Relaxed surfaces of MgV2Pd2 (I4/mmm)

Miller indices refer to the conventional cell with roughly a = 3.0 Å, c = 15.6 Å. A slab's termination, or an adsorbate's site, needn't be the most stable one. Unless it was free, the lattice is the bulk crystal's, which may come from another functional.

A (001) slab (4 Mg, 8 Pd and 8 V atoms, net moment 3.1 μB), relaxed in PBEsol with the first 10 atoms held:
20
Lattice="4.1088 0 0 0 4.1088 0 0 0 31.7951" pbc="T T F"
V 2.054 0 12.329
V 0 2.054 12.329
Pd 0 0 13.978
Pd 2.054 2.054 13.978
Mg 2.054 0 15.898
Mg 0 2.054 15.898
Pd 0 0 17.817
Pd 2.054 2.054 17.817
V 2.054 0 19.466
V 0 2.054 19.466
Mg 0 0 7.555
Pd 2.054 0 9.232
Pd 0 2.054 9.232
V 0 0 10.842
V 2.054 2.054 10.834
V 0 0 20.961
V 2.054 2.054 20.953
Pd 2.054 0 22.563
Pd 0 2.054 22.563
Mg 2.054 2.054 24.24

A (001) slab (2 Mg, 4 Pd and 4 V atoms, net moment 1.7 μB), relaxed in PBEsol with the first 4 atoms held:
10
Lattice="2.9053 0 0 0 2.9053 0 0 0 29.8757" pbc="T T F"
V 1.453 1.453 12.329
Pd 0 0 13.978
Mg 1.453 1.453 15.898
Pd 0 0 17.817
Mg 0 0 7.348
Pd 1.453 1.453 9.133
V 0 0 10.846
V 1.453 1.453 19.468
V 0 0 20.963
Pd 1.453 1.453 22.522
